Relaxed crystal structures

ScCo3C (Pm-3m), relaxed in PBEsol:
{"group": "Pm-3m", "cell": {"a": 3.76}, "sites": [["Sc", "1a", 0, 0, 0], ["Co", "3c", 0, 0.5, 0.5], ["C", "1b", 0.5, 0.5, 0.5]]}

Co3SnC (Pm-3m), relaxed in PBEsol:
{"group": "Pm-3m", "cell": {"a": 3.791}, "sites": [["Sn", "1a", 0, 0, 0], ["Co", "3c", 0, 0.5, 0.5], ["C", "1b", 0.5, 0.5, 0.5]]}

Y3Co2C2 (I-4m2), relaxed in PBEsol:
{"group": "I-4m2", "cell": {"a": 3.57, "c": 19.595}, "sites": [["Y", "2a", 0, 0, 0], ["Y", "4e", 0, 0, 0.1707], ["Co", "4e", 0, 0, 0.4102], ["C", "4f", 0, 0.5, 0.0884]]}

W2Fe3Co (P63/mmc), relaxed in PBEsol:
{"group": "P6_3/mmc", "cell": {"a": 4.612, "c": 7.665}, "sites": [["W", "4f", "1/3", "2/3", 0.0664], ["Co", "2a", 0, 0, 0], ["Fe", "6h", 0.8302, 0.6604, 0.25]]}

LaCoC (P42/mmc), relaxed in PBEsol:
{"group": "P4_2/mmc", "cell": {"a": 3.623, "c": 7.622}, "sites": [["La", "2e", 0, 0, 0.25], ["Co", "2b", 0.5, 0.5, 0], ["C", "2c", 0, 0.5, 0]]}
